Relaxed structures from a DFT study of a free-standing (001) film of 6 cation layers cut from polar orthorhombic (Pca21) ZrO2; polar axis c, 1×2 cell, with 2 × (OH⁻ added on the positive face and H⁺ added on the negative face), doped with 1 Sr for Zr and 1 O vacancy per 53 Å² cell

They can include metastable forms, forms that only their symmetry keeps from distorting, and reference structures, such as a clean host or a free molecule. Many lattices were held, and may come from another functional. Learned potentials proposed many of the starting structures, and made any amorphous part.

A film (4 H, 49 O, 1 Sr and 23 Zr atoms), relaxed in r2SCAN+rVV10:
77
Lattice="5.0622 0 0 0 10.5463 0 0 0 30.5" pbc="T T F"
H 1.489 1.916 6.977
O 2.102 1.272 7.364
O 2.656 4.15 7.428
H 3.414 4.774 7.391
O 4.624 5.994 8.069
O 0.543 8.63 8.149
O 0.228 3.206 8.292
O 4.352 0.565 8.649
Zr 3.498 2.432 8.677
Zr 1.128 4.915 8.733
Zr 1.121 10.465 8.755
Zr 4.02 7.723 8.881
O 2.322 6.51 9.737
O 2.725 9.19 9.749
O 2.136 1.293 9.988
O 2.638 3.846 9.981
O 0.346 4.63 10.681
O 4.675 7.222 10.676
O 0.403 9.84 10.721
O 4.491 2.067 10.799
Zr 3.674 0.206 11.116
Zr 1.457 8.075 11.146
Zr 3.591 5.355 11.21
Zr 1.26 2.762 11.292
O 2.303 6.62 12.398
O 2.772 9.243 12.376
O 2.274 1.32 12.485
O 2.682 3.987 12.497
O 4.637 0.603 13.114
O 4.616 5.872 13.115
O 0.432 8.486 13.111
O 0.372 3.255 13.197
Zr 3.676 2.389 13.738
Zr 3.72 7.701 13.707
Zr 1.327 10.311 13.698
Zr 1.305 5.073 13.766
O 2.3 1.177 15.006
O 2.726 3.827 15.009
O 2.31 6.475 14.979
O 2.722 9.103 14.968
O 4.657 1.906 15.638
O 4.648 7.182 15.611
O 0.35 9.811 15.593
O 0.379 4.566 15.654
Zr 1.311 8.039 16.226
Zr 3.684 0.121 16.263
Zr 1.358 2.739 16.272
Zr 3.69 5.378 16.263
O 2.343 1.348 17.545
O 2.746 3.988 17.522
O 2.284 6.62 17.511
O 2.674 9.24 17.516
O 0.389 3.275 18.128
O 4.698 0.608 18.162
O 4.677 5.946 18.216
O 0.323 8.518 18.151
Zr 3.589 7.735 18.721
Zr 3.747 2.396 18.777
Zr 1.363 5.061 18.802
Zr 1.327 10.274 18.895
O 2.736 3.76 19.979
O 2.358 1.199 20.077
O 2.493 6.397 20.09
O 2.88 9.135 20.067
O 0.389 4.543 20.654
O 0.409 9.79 20.693
O 4.756 1.919 20.798
Zr 3.747 0.083 21.257
Zr 1.532 2.793 21.307
Zr 3.689 5.242 21.377
Sr 1.5 7.946 21.872
O 4.299 6.911 22.162
O 2.488 4.153 22.52
O 2.354 1.3 22.595
H 3.901 8.477 22.737
O 3.471 9.367 22.846
H 2.55 1.445 23.523

A film (4 H, 49 O, 1 Sr and 23 Zr atoms), relaxed in r2SCAN+rVV10:
77
Lattice="5.0622 0 0 0 10.5463 0 0 0 30.8" pbc="T T F"
H 1.335 2.007 7.009
O 1.953 1.361 7.383
O 2.518 4.228 7.444
H 3.276 4.852 7.407
O 4.487 6.075 8.076
O 0.414 8.705 8.183
O 0.088 3.283 8.308
O 4.21 0.644 8.635
Zr 3.358 2.508 8.689
Zr 0.989 4.994 8.746
Zr 0.976 0.005 8.774
Zr 3.876 7.802 8.889
O 2.183 6.587 9.751
O 2.591 9.275 9.775
O 2.006 1.367 10.01
O 2.501 3.921 9.996
O 0.202 4.702 10.686
O 4.535 7.302 10.678
O 0.261 9.943 10.739
O 4.358 2.126 10.829
Zr 3.52 0.278 11.148
Zr 3.451 5.437 11.219
Zr 1.311 8.163 11.16
Zr 1.121 2.841 11.307
O 2.16 6.704 12.421
O 2.627 9.33 12.399
O 2.13 1.406 12.521
O 2.543 4.064 12.513
O 4.482 5.947 13.091
O 0.276 8.593 13.065
O 4.467 0.678 13.228
O 0.224 3.322 13.196
Zr 3.602 7.772 13.707
Zr 1.171 10.377 13.729
Zr 3.529 2.491 13.77
Zr 1.17 5.156 13.781
O 2.148 1.266 15.049
O 2.599 3.898 15.021
O 2.554 9.156 14.987
O 2.194 6.542 15.051
O 4.605 7.297 15.492
O 0.219 4.58 15.556
O 0.225 9.877 15.634
O 4.533 1.955 15.862
Zr 3.506 0.129 16.176
Zr 1.243 2.894 16.331
Zr 3.604 5.51 16.255
Zr 1.214 8.092 16.375
O 2.627 4.163 17.533
O 2.737 9.375 17.558
O 2.356 1.415 17.672
O 2.365 6.783 17.695
O 4.865 6.162 17.793
O 0.277 3.515 18.104
O 0.334 8.829 18.174
Zr 3.654 2.624 18.752
Zr 3.818 7.707 18.94
Zr 1.24 5.316 18.965
Zr 1.527 10.313 19.072
O 4.871 1.008 19.218
O 2.727 3.914 20.018
O 3.039 9.222 20.126
O 2.55 6.435 20.285
O 0.014 6.685 20.253
O 2.526 1.382 20.413
O 0.257 4.132 20.644
O 0.622 9.683 20.828
Zr 4.135 0.242 21.226
Zr 3.801 5.267 21.342
Zr 1.555 2.869 21.516
Sr 1.56 7.927 21.955
O 0.055 1.72 22.186
O 2.607 4.136 22.608
O 3.176 9.841 22.841
O 4.312 6.597 22.896
H 3.288 10.202 23.724
H 4.115 6.304 23.791

A film (4 H, 49 O, 1 Sr and 23 Zr atoms), relaxed in r2SCAN+rVV10:
77
Lattice="5.0622 0 0 0 10.5463 0 0 0 30.6" pbc="T T F"
H 1.471 1.911 7.019
O 2.083 1.268 7.407
H 3.395 4.77 7.435
O 2.637 4.146 7.473
O 4.605 5.99 8.11
O 0.522 8.625 8.194
O 0.208 3.201 8.335
O 4.331 0.561 8.693
Zr 3.479 2.428 8.722
Zr 1.108 4.91 8.776
Zr 1.101 10.461 8.799
Zr 3.998 7.717 8.923
O 2.301 6.505 9.78
O 2.705 9.185 9.789
O 2.116 1.289 10.031
O 2.617 3.842 10.026
O 0.324 4.626 10.723
O 4.654 7.216 10.718
O 4.471 2.064 10.84
O 0.384 9.837 10.765
Zr 3.654 0.202 11.158
Zr 1.436 8.07 11.187
Zr 1.238 2.758 11.336
Zr 3.569 5.35 11.255
O 2.282 6.615 12.442
O 2.751 9.238 12.415
O 2.253 1.317 12.528
O 2.66 3.984 12.545
O 4.615 0.601 13.155
O 0.348 3.252 13.239
O 4.594 5.866 13.159
O 0.41 8.48 13.151
Zr 3.698 7.696 13.749
Zr 1.306 10.307 13.736
Zr 3.653 2.385 13.782
Zr 1.281 5.067 13.812
O 2.286 6.467 15.024
O 2.699 9.099 15.001
O 2.277 1.174 15.051
O 2.699 3.82 15.06
O 0.326 9.805 15.622
O 4.639 1.906 15.676
O 0.353 4.559 15.705
O 4.62 7.173 15.657
Zr 3.666 0.12 16.298
Zr 1.334 2.734 16.327
Zr 3.663 5.367 16.31
Zr 1.286 8.036 16.26
O 2.652 9.235 17.537
O 2.325 1.344 17.59
O 2.721 3.984 17.579
O 2.253 6.611 17.562
O 4.683 0.615 18.181
O 0.367 3.276 18.197
O 0.294 8.518 18.166
O 4.653 5.939 18.27
Zr 3.569 7.738 18.743
Zr 3.726 2.372 18.841
Zr 1.336 5.062 18.853
Zr 1.312 10.274 18.924
O 2.705 3.762 20.038
O 2.325 1.192 20.123
O 2.847 9.115 20.077
O 2.488 6.398 20.165
O 0.358 4.563 20.736
O 0.398 9.786 20.695
O 4.72 1.932 20.852
Zr 1.485 2.736 21.346
Zr 3.717 0.004 21.352
Zr 3.624 5.174 21.407
Sr 1.491 8.042 21.943
O 4.256 6.885 22.318
O 2.483 4.111 22.571
H 3.977 7.845 22.592
O 2.266 1.277 22.653
O 3.497 9.268 22.77
H 2.458 1.433 23.581

A film (4 H, 49 O, 1 Sr and 23 Zr atoms), relaxed in r2SCAN+rVV10:
77
Lattice="5.0622 0 0 0 10.5463 0 0 0 31.2" pbc="T T F"
H 1.813 1.608 6.985
O 2.121 1.332 7.853
H 3.198 5.079 7.875
O 2.446 4.476 8.029
O 0.004 9.182 8.17
O 4.777 6.336 8.409
O 5.024 3.551 8.659
Zr 3.312 2.712 9.075
Zr 1.027 10.505 9.167
Zr 0.928 5.134 9.424
Zr 4.118 7.918 9.447
O 4.51 1.109 9.671
O 2.531 9.271 10.02
O 2.516 6.615 10.342
O 2.139 1.38 10.503
O 2.6 3.91 10.571
O 0.056 9.351 10.769
O 5.05 6.773 10.937
O 0.14 4.21 11.23
Zr 3.649 0.25 11.488
Zr 1.481 8.097 11.719
Zr 3.616 5.41 11.786
Zr 1.38 2.729 12.01
O 0.129 1.137 12.394
O 2.892 9.26 12.706
O 2.778 1.502 13.026
O 2.347 6.668 13.012
O 2.691 4.091 13.123
O 0.345 8.487 13.411
O 4.689 5.875 13.609
O 0.513 3.277 13.897
Sr 1.26 0.005 14.29
Zr 3.777 7.751 14.278
Zr 1.329 5.186 14.432
Zr 3.74 2.625 14.457
O 2.448 6.52 15.606
O 2.93 9.129 15.623
O 2.556 1.39 15.698
O 2.803 3.961 15.67
O 4.933 1.778 16.02
O 4.889 7.124 16.046
O 0.423 4.55 16.309
O 0.462 9.799 16.479
Zr 3.777 0.14 16.912
Zr 1.445 2.767 16.898
Zr 3.769 5.497 16.937
Zr 1.453 8.069 16.872
O 2.412 1.379 18.197
O 2.807 4.013 18.18
O 2.418 6.67 18.178
O 2.854 9.293 18.324
O 4.8 0.752 18.706
O 0.453 8.443 18.696
O 0.408 3.295 18.783
O 4.721 5.986 18.826
Zr 3.766 2.418 19.448
Zr 1.381 5.109 19.391
Zr 1.356 10.301 19.396
Zr 3.81 7.785 19.614
O 2.34 1.192 20.719
O 2.689 3.807 20.663
O 2.325 6.39 20.702
O 4.988 9.546 20.755
O 2.482 9.133 21.077
O 0.217 4.389 21.424
O 4.762 1.731 21.462
O 4.651 7.045 21.476
Zr 3.782 0.058 22.017
Zr 1.487 2.769 21.96
Zr 3.479 5.282 21.975
Zr 0.958 8.25 22.183
O 2.525 4.008 23.191
O 2.29 1.106 23.265
O 2.269 6.931 23.275
O 4.911 9.468 23.29
H 2.352 1.236 24.215
H 2.151 6.668 24.192

A film (4 H, 49 O, 1 Sr and 23 Zr atoms), relaxed in r2SCAN+rVV10:
77
Lattice="5.0622 0 0 0 10.5463 0 0 0 30.7" pbc="T T F"
H 1.644 2.061 7.023
O 2.247 1.425 7.434
O 2.782 4.316 7.522
H 3.539 4.942 7.48
O 4.749 6.157 8.121
O 0.662 8.79 8.282
O 0.359 3.368 8.378
Zr 1.258 0.094 8.842
O 4.48 0.727 8.759
Zr 3.623 2.608 8.766
Zr 1.242 5.084 8.817
Zr 4.124 7.869 8.957
O 2.435 6.672 9.837
O 2.855 9.357 9.816
O 2.263 1.479 10.048
O 2.762 4.023 10.08
O 0.446 4.809 10.751
O 4.781 7.391 10.754
O 0.578 10.05 10.844
O 4.629 2.232 10.871
Zr 3.817 0.376 11.162
Zr 1.558 8.23 11.226
Zr 3.696 5.521 11.336
Zr 1.377 2.961 11.377
O 2.903 9.401 12.425
O 2.433 1.489 12.505
O 2.387 6.797 12.51
O 2.777 4.17 12.619
O 0.447 3.446 13.249
O 4.722 6.064 13.222
O 0.47 8.701 13.177
O 4.739 0.732 13.256
Zr 1.509 10.52 13.625
Zr 3.81 7.86 13.814
Zr 3.788 2.537 13.897
Zr 1.394 5.222 13.905
O 2.214 1.352 15.012
O 2.483 9.145 14.993
O 2.488 6.565 15.113
O 2.779 3.957 15.153
O 4.764 2.127 15.655
O 0.448 4.785 15.794
O 4.758 7.563 15.753
Sr 3.767 0.082 16.417
Zr 1.432 2.785 16.369
Zr 3.715 5.491 16.413
Zr 1.488 8.124 16.493
O 0.788 9.915 17.163
O 2.738 4.102 17.694
O 2.21 6.613 17.697
O 2.427 1.496 17.859
O 0.26 3.288 18.118
O 2.913 9.053 18.06
O 4.63 6.106 18.283
Zr 1.215 5.026 18.797
Zr 3.667 2.621 19.146
Zr 1.482 10.357 19.064
Zr 3.579 7.605 19.285
O 0.294 8.64 19.581
O 4.896 0.928 19.808
O 2.253 3.796 20.169
O 2.1 6.337 20.238
O 2.443 1.293 20.397
O 4.762 3.897 20.704
O 2.592 9.13 20.668
O 4.481 6.72 21.157
Zr 3.211 5.078 21.527
Zr 0.991 7.927 21.477
Zr 3.794 0.208 21.685
Zr 1.237 2.505 21.68
O 0.07 9.394 22.392
O 4.66 1.761 22.468
O 2.211 3.855 22.74
O 2.146 6.685 22.793
O 2.148 0.749 22.864
H 1.418 0.125 23.025
H 1.893 6.401 23.677

A film (4 H, 49 O, 1 Sr and 23 Zr atoms), relaxed in r2SCAN+rVV10:
77
Lattice="5.0622 0 0 0 10.5463 0 0 0 30.7" pbc="T T F"
H 1.582 1.959 6.986
O 2.17 1.334 7.434
H 3.427 4.852 7.428
O 2.671 4.228 7.479
O 4.655 6.077 8.129
O 0.505 8.771 8.101
O 0.239 3.279 8.338
Zr 3.509 2.538 8.753
Zr 1.145 4.986 8.796
Zr 1.166 10.527 8.818
O 4.396 0.688 8.87
Zr 4.068 7.808 8.941
O 2.356 6.595 9.79
O 2.75 9.264 9.784
O 2.646 3.93 10.032
O 2.135 1.392 10.067
O 0.368 4.679 10.729
O 4.738 7.296 10.725
O 0.451 9.865 10.74
O 4.46 2.238 10.972
Zr 3.769 0.291 11.159
Zr 1.526 8.144 11.229
Zr 3.622 5.435 11.251
Zr 1.285 2.825 11.379
O 2.892 9.315 12.444
O 2.334 1.367 12.54
O 2.666 4.073 12.529
O 2.381 6.693 12.463
O 4.831 0.713 13.044
O 4.718 5.902 13.09
O 0.541 8.601 13.163
O 0.518 3.229 13.492
Zr 3.698 2.488 13.653
Zr 3.813 7.731 13.737
Zr 1.448 10.379 13.766
Zr 1.364 5.156 13.941
O 3.054 3.938 15.016
O 2.465 6.538 15.021
O 3.02 1.158 15.084
O 2.798 9.065 15.168
O 4.877 7.18 15.433
O 0.522 10.258 15.598
O 0.553 4.751 15.858
Sr 1.287 2.527 16.28
Zr 3.792 5.454 16.284
Zr 1.345 8.094 16.34
Zr 3.766 10.389 16.623
O 2.4 6.73 17.543
O 4.793 8.737 17.513
O 2.949 4.058 17.667
O 2.588 1.261 17.756
O 4.986 0.972 17.995
O 2.377 9.277 17.968
O 4.785 6.166 18.281
O 0.469 3.446 18.643
Zr 1.465 5.198 18.717
Zr 3.778 2.557 18.882
Zr 3.739 7.815 19.037
Zr 1.389 0.165 19.149
O 5.053 9.315 20.002
O 2.2 6.544 20.147
O 2.652 3.967 20.193
O 2.686 1.373 20.267
O 2.535 9.271 20.651
O 0.187 1.328 20.778
O 4.6 6.964 20.924
O 0.065 4.169 21.464
Zr 1.069 8.075 21.5
Zr 3.965 10.509 21.511
Zr 1.57 2.823 21.551
Zr 3.458 5.301 21.556
O 0.049 9.356 22.655
O 2.64 1.144 22.766
O 2.541 4.025 22.794
O 2.297 6.868 22.778
H 2.73 1.272 23.714
H 2.063 6.555 23.656

A film (4 H, 49 O, 1 Sr and 23 Zr atoms), relaxed in r2SCAN+rVV10:
77
Lattice="5.0622 0 0 0 10.5463 0 0 0 30.7" pbc="T T F"
H 1.512 2.077 6.976
O 2.092 1.448 7.429
O 2.603 4.355 7.512
H 3.356 4.977 7.462
O 0.365 8.906 7.939
O 0.147 3.407 8.328
O 4.609 6.23 8.302
Zr 1.09 0.027 8.737
Zr 3.445 2.629 8.755
Zr 1.085 5.086 8.849
O 4.33 0.789 8.864
Zr 4.102 8.004 9.105
O 2.618 9.344 9.779
O 2.304 6.694 9.861
O 2.028 1.42 10.078
O 2.575 3.986 10.056
O 0.21 9.692 10.534
O 0.324 4.715 10.787
O 4.39 2.302 10.949
O 4.679 7.292 10.89
Zr 3.697 0.36 11.124
Zr 3.573 5.479 11.272
Zr 1.479 8.173 11.291
Zr 1.223 2.856 11.398
O 2.832 9.369 12.441
O 2.316 1.412 12.545
O 2.322 6.713 12.519
O 2.623 4.101 12.551
O 4.831 0.751 12.948
O 4.66 5.915 13.172
O 0.498 8.672 13.191
O 0.494 3.245 13.539
Zr 3.665 2.546 13.659
Zr 3.784 7.765 13.752
Zr 1.425 10.45 13.788
Zr 1.34 5.194 13.963
O 3.028 3.984 15.037
O 2.992 1.205 15.075
O 2.426 6.591 15.051
O 2.758 9.121 15.18
O 4.838 7.255 15.46
O 0.482 10.369 15.601
O 0.531 4.813 15.893
Sr 1.256 2.584 16.292
Zr 3.768 5.513 16.299
Zr 1.325 8.143 16.362
Zr 3.74 10.453 16.636
O 4.773 8.813 17.526
O 2.381 6.793 17.564
O 2.927 4.124 17.686
O 2.565 1.324 17.763
O 4.959 1.039 18.012
O 2.352 9.339 17.981
O 4.766 6.237 18.295
O 0.446 3.509 18.669
Zr 1.442 5.261 18.735
Zr 3.753 2.621 18.897
Zr 3.717 7.88 19.053
Zr 1.363 0.229 19.159
O 5.031 9.378 20.018
O 2.63 4.031 20.211
O 2.177 6.608 20.164
O 2.659 1.435 20.277
O 2.513 9.331 20.664
O 0.161 1.392 20.794
O 4.577 7.027 20.94
Zr 3.941 0.025 21.525
O 0.041 4.234 21.485
Zr 1.046 8.139 21.516
Zr 1.545 2.887 21.565
Zr 3.434 5.365 21.575
O 0.025 9.419 22.67
O 2.615 1.206 22.777
O 2.517 4.087 22.811
O 2.274 6.931 22.796
H 2.711 1.34 23.724
H 2.037 6.615 23.672

A film (4 H, 49 O, 1 Sr and 23 Zr atoms), relaxed in r2SCAN+rVV10:
77
Lattice="5.0622 0 0 0 10.5463 0 0 0 30.2" pbc="T T F"
H 3.879 4.834 6.985
O 4.312 3.944 7.099
H 3.587 10.492 7.08
O 3.509 6.446 7.232
O 2.887 9.814 7.158
O 4.868 1.139 7.844
Sr 1.084 5.663 7.852
O 0.528 8.555 7.854
Zr 3.68 8.02 8.288
Zr 1.209 10.383 8.374
Zr 3.945 2.781 8.711
O 2.345 1.434 9.41
O 2.481 4.061 9.444
O 2.295 6.779 9.587
O 2.638 9.313 9.676
O 5.032 4.322 9.831
O 4.724 7.162 10.02
O 0.261 9.921 10.238
O 4.647 1.964 10.509
Zr 3.556 5.556 10.684
Zr 1.342 2.941 10.827
Zr 1.288 8.124 10.827
Zr 3.586 0.214 10.891
O 2.653 4.114 12.044
O 2.219 1.444 12.069
O 2.261 6.711 12.112
O 2.665 9.34 12.171
O 4.659 6.013 12.566
O 0.325 3.41 12.729
O 0.301 8.63 12.725
O 4.563 0.684 12.834
Zr 3.654 2.524 13.335
Zr 1.27 5.189 13.372
Zr 3.654 7.762 13.363
Zr 1.265 10.415 13.395
O 2.262 1.292 14.629
O 2.68 3.918 14.622
O 2.306 6.534 14.655
O 2.702 9.178 14.708
O 4.622 2.013 15.222
O 4.69 7.208 15.16
O 0.321 4.648 15.281
O 0.338 9.91 15.263
Zr 3.655 0.215 15.879
Zr 1.295 2.845 15.878
Zr 3.641 5.493 15.932
Zr 1.299 8.09 15.902
O 2.288 1.455 17.159
O 2.659 4.08 17.177
O 2.286 6.741 17.209
O 2.703 9.378 17.334
O 0.271 8.581 17.622
O 4.682 0.795 17.684
O 0.285 3.379 17.791
O 4.598 6.058 17.841
Zr 3.645 2.477 18.405
Zr 1.251 5.181 18.412
Zr 1.247 10.392 18.414
Zr 3.675 7.851 18.602
O 2.256 1.266 19.7
O 2.6 3.877 19.655
O 2.196 6.469 19.726
O 4.889 9.591 19.748
O 2.376 9.203 20.077
O 4.685 1.779 20.443
O 0.125 4.46 20.437
O 4.539 7.112 20.461
Zr 3.697 0.118 21.01
Zr 1.395 2.836 20.952
Zr 3.377 5.349 20.974
Zr 0.86 8.299 21.176
O 2.434 4.068 22.187
O 2.207 1.176 22.252
O 2.173 6.998 22.285
O 4.821 9.529 22.282
H 2.283 1.324 23.198
H 2.086 6.774 23.215

A film (4 H, 49 O, 1 Sr and 23 Zr atoms), relaxed in r2SCAN+rVV10:
77
Lattice="5.0622 0 0 0 10.5463 0 0 0 30.8" pbc="T T F"
H 0.131 8.189 7.003
O 2.978 4.468 7.739
O 4.977 8.856 7.661
O 3.618 1.114 7.838
H 3.693 5.145 7.751
Sr 1.177 0.36 8.364
O 0.649 3.186 8.434
O 4.916 6.247 8.422
Zr 3.785 2.67 8.867
Zr 1.31 5.007 8.967
Zr 4.107 7.973 9.328
O 2.465 6.628 9.995
O 2.636 9.249 9.995
O 2.388 1.415 10.179
O 2.735 3.957 10.269
O 0.103 9.517 10.403
O 4.824 1.817 10.622
O 0.362 4.546 10.834
O 4.802 7.133 11.049
Zr 3.674 0.217 11.255
Zr 1.398 2.76 11.421
Zr 1.489 8.14 11.395
Zr 3.693 5.397 11.465
O 2.789 9.304 12.62
O 2.39 1.359 12.695
O 2.348 6.643 12.655
O 2.776 3.992 12.753
O 4.785 0.668 13.16
O 0.422 3.277 13.346
O 0.448 8.598 13.271
O 4.689 5.876 13.392
Zr 3.795 7.707 13.92
Zr 1.392 10.378 13.937
Zr 3.76 2.418 13.955
Zr 1.383 5.063 13.986
O 2.408 1.187 15.238
O 2.398 6.47 15.216
O 2.826 9.104 15.235
O 2.787 3.827 15.264
O 4.771 1.887 15.785
O 4.777 7.174 15.769
O 0.445 9.837 15.787
O 0.441 4.561 15.914
Zr 3.782 0.111 16.483
Zr 1.413 2.756 16.496
Zr 3.748 5.432 16.498
Zr 1.415 8.023 16.455
O 2.419 1.376 17.761
O 2.794 4.01 17.782
O 2.396 6.669 17.778
O 2.809 9.296 17.9
O 0.379 8.526 18.179
O 4.81 0.722 18.269
O 0.414 3.292 18.399
O 4.714 5.988 18.424
Zr 3.764 2.405 19.01
Zr 1.373 5.109 18.986
Zr 1.367 10.313 19.005
Zr 3.799 7.768 19.173
O 2.371 1.191 20.294
O 2.708 3.802 20.25
O 2.308 6.394 20.304
O 4.999 9.509 20.326
O 2.488 9.127 20.655
O 4.799 1.697 21.031
O 0.23 4.38 21.039
O 4.651 7.033 21.038
Zr 1.505 2.764 21.546
Zr 3.808 0.037 21.595
Zr 3.487 5.273 21.563
Zr 0.974 8.218 21.753
O 2.32 1.093 22.839
O 2.546 3.993 22.781
O 2.288 6.921 22.866
O 4.936 9.447 22.862
H 2.389 1.23 23.788
H 2.2 6.698 23.797

A film (4 H, 49 O, 1 Sr and 23 Zr atoms), relaxed in r2SCAN+rVV10:
77
Lattice="5.0622 0 0 0 10.5463 0 0 0 30.8" pbc="T T F"
H 0.024 5.528 7.003
O 2.226 1.801 7.744
O 0.244 6.192 7.663
H 1.511 2.479 7.756
O 1.592 8.997 7.846
O 4.555 0.517 8.447
O 0.288 3.581 8.421
Sr 4.031 8.238 8.374
Zr 1.421 0.004 8.876
Zr 3.895 2.341 8.97
Zr 1.103 5.304 9.33
O 2.74 3.959 9.999
O 2.576 6.581 9.994
O 2.819 9.295 10.191
O 2.469 1.294 10.275
O 0.048 6.851 10.404
O 0.383 9.695 10.631
O 4.842 1.887 10.84
O 0.403 4.461 11.049
Zr 1.536 8.095 11.262
Zr 3.812 0.098 11.425
Zr 3.722 5.475 11.394
Zr 1.513 2.733 11.473
O 2.427 6.641 12.616
O 2.855 3.986 12.658
O 2.831 9.242 12.715
O 2.432 1.329 12.753
O 0.441 8.55 13.172
O 4.801 0.621 13.324
O 4.775 5.939 13.259
O 0.526 3.23 13.431
Zr 1.424 5.059 13.933
Zr 3.827 7.711 13.941
Zr 3.82 2.403 13.983
Zr 1.447 10.305 13.96
O 2.832 3.828 15.226
O 2.43 6.44 15.198
O 2.426 1.168 15.259
O 2.837 9.078 15.286
O 4.811 7.14 15.761
O 0.452 9.79 15.786
O 4.771 1.89 15.852
O 0.47 4.558 15.874
Zr 3.804 0.096 16.501
Zr 1.446 2.751 16.471
Zr 3.779 5.407 16.492
Zr 1.436 7.99 16.48
O 2.428 1.362 17.77
O 2.812 3.989 17.763
O 2.427 6.644 17.778
O 2.832 9.278 17.926
O 0.402 8.505 18.189
O 4.824 0.691 18.293
O 0.434 3.281 18.381
O 4.743 5.97 18.422
Zr 3.79 2.387 18.998
Zr 1.396 5.086 18.987
Zr 1.394 10.3 19.023
Zr 3.825 7.751 19.185
O 2.739 3.781 20.242
O 2.406 1.172 20.302
O 2.338 6.375 20.303
O 5.029 9.482 20.338
O 2.516 9.109 20.672
O 4.836 1.674 21.039
O 0.264 4.359 21.027
O 4.681 7.011 21.045
Zr 1.54 2.74 21.545
Zr 3.842 0.018 21.606
Zr 3.518 5.253 21.557
Zr 1.003 8.195 21.765
O 2.355 1.078 22.847
O 2.58 3.973 22.776
O 2.317 6.893 22.87
O 4.968 9.425 22.874
H 2.427 1.222 23.795
H 2.225 6.656 23.797

A film (4 H, 49 O, 1 Sr and 23 Zr atoms), relaxed in r2SCAN+rVV10:
77
Lattice="5.0622 0 0 0 10.5463 0 0 0 30.2" pbc="T T F"
H 3.855 0.053 7.016
H 3.667 5.088 7.031
O 3.632 1.063 7.115
O 2.965 4.41 7.122
O 4.399 9.215 7.182
O 0.58 3.206 7.832
O 4.937 6.29 7.8
Sr 1.178 0.195 7.862
Zr 3.771 2.679 8.279
Zr 1.293 5.05 8.352
Zr 4.049 8.016 8.626
O 2.418 6.606 9.38
O 2.414 1.417 9.518
O 2.576 9.248 9.453
O 2.758 3.942 9.631
O 0.078 9.529 9.857
O 4.824 1.801 9.971
O 0.37 4.552 10.211
O 4.753 7.148 10.461
Zr 3.658 0.183 10.674
Zr 1.394 2.76 10.787
Zr 3.69 5.424 10.843
Zr 1.437 8.111 10.807
O 2.321 6.622 12.05
O 2.764 9.293 12.042
O 2.361 1.356 12.062
O 2.76 3.985 12.117
O 4.759 0.661 12.546
O 0.402 3.269 12.698
O 0.432 8.584 12.704
O 4.665 5.866 12.787
Zr 3.74 2.42 13.33
Zr 3.766 7.7 13.315
Zr 1.371 10.372 13.336
Zr 1.367 5.053 13.361
O 2.39 1.188 14.615
O 2.763 3.823 14.638
O 2.371 6.465 14.605
O 2.807 9.103 14.638
O 4.752 1.888 15.159
O 4.748 7.174 15.169
O 0.429 9.844 15.19
O 0.415 4.555 15.288
Zr 1.391 8.021 15.847
Zr 3.759 0.113 15.871
Zr 1.39 2.756 15.877
Zr 3.727 5.431 15.881
O 2.398 1.378 17.142
O 2.769 4.011 17.162
O 2.373 6.669 17.166
O 2.79 9.299 17.294
O 0.361 8.525 17.574
O 4.788 0.728 17.654
O 0.391 3.295 17.779
O 4.691 5.988 17.809
Zr 3.741 2.409 18.392
Zr 1.35 5.111 18.373
Zr 1.343 10.316 18.392
Zr 3.775 7.77 18.559
O 2.687 3.807 19.633
O 2.347 1.197 19.677
O 2.286 6.397 19.69
O 4.976 9.517 19.715
O 2.464 9.133 20.046
O 4.775 1.705 20.417
O 0.209 4.386 20.42
O 4.629 7.039 20.425
Zr 1.483 2.769 20.929
Zr 3.465 5.279 20.947
Zr 3.784 0.045 20.983
Zr 0.949 8.226 21.143
O 2.296 1.103 22.225
O 2.522 4 22.164
O 2.264 6.927 22.253
O 4.911 9.455 22.251
H 2.368 1.246 23.173
H 2.176 6.705 23.184

A film (4 H, 49 O, 1 Sr and 23 Zr atoms), relaxed in r2SCAN+rVV10:
77
Lattice="5.0622 0 0 0 10.5463 0 0 0 31.1" pbc="T T F"
H 2.109 5.548 7.001
O 2.236 5.909 7.881
O 2.119 1.838 8.042
H 1.421 2.513 7.957
O 1.394 8.967 8.129
Sr 3.696 8.024 8.628
O 4.474 0.584 8.719
O 0.103 3.789 8.69
Zr 3.812 2.389 9.242
Zr 1.29 10.526 9.174
Zr 1.23 5.263 9.587
O 2.712 3.936 10.35
O 2.741 9.277 10.443
O 2.4 1.29 10.544
O 2.601 6.594 10.464
O 0.07 6.788 10.469
O 0.319 9.682 10.936
O 4.785 1.916 11.093
O 0.466 4.49 11.42
Zr 1.488 8.061 11.558
Zr 3.743 0.099 11.681
Zr 3.761 5.439 11.732
Zr 1.458 2.715 11.796
O 2.403 1.308 13.042
O 2.855 3.959 12.974
O 2.406 6.624 12.967
O 2.789 9.231 12.981
O 0.397 8.527 13.453
O 4.774 0.618 13.572
O 4.765 5.947 13.552
O 0.508 3.207 13.761
Zr 1.417 5.045 14.225
Zr 3.781 7.704 14.249
Zr 1.399 10.286 14.236
Zr 3.788 2.382 14.282
O 2.387 1.147 15.545
O 2.802 3.811 15.53
O 2.396 6.419 15.516
O 2.784 9.063 15.573
O 4.733 1.864 16.146
O 4.77 7.122 16.063
O 0.395 9.766 16.055
O 0.436 4.545 16.178
Zr 3.759 0.077 16.795
Zr 1.404 2.738 16.761
Zr 3.746 5.386 16.8
Zr 1.393 7.972 16.779
O 2.382 1.346 18.061
O 2.769 3.97 18.065
O 2.383 6.63 18.086
O 2.782 9.263 18.216
O 0.349 8.495 18.478
O 4.777 0.673 18.586
O 0.39 3.263 18.677
O 4.7 5.953 18.728
Zr 3.746 2.37 19.292
Zr 1.354 5.066 19.288
Zr 1.349 10.288 19.317
Zr 3.778 7.736 19.483
O 2.696 3.763 20.542
O 2.364 1.155 20.595
O 2.29 6.356 20.608
O 4.987 9.463 20.631
O 2.474 9.089 20.963
O 4.795 1.653 21.335
O 0.22 4.339 21.331
O 4.634 6.993 21.343
Zr 1.496 2.722 21.844
Zr 3.474 5.233 21.859
Zr 3.801 10.545 21.9
Zr 0.963 8.172 22.058
O 2.31 1.054 23.14
O 2.537 3.952 23.078
O 2.274 6.873 23.17
O 4.927 9.404 23.166
H 2.375 1.188 24.089
H 2.184 6.644 24.099
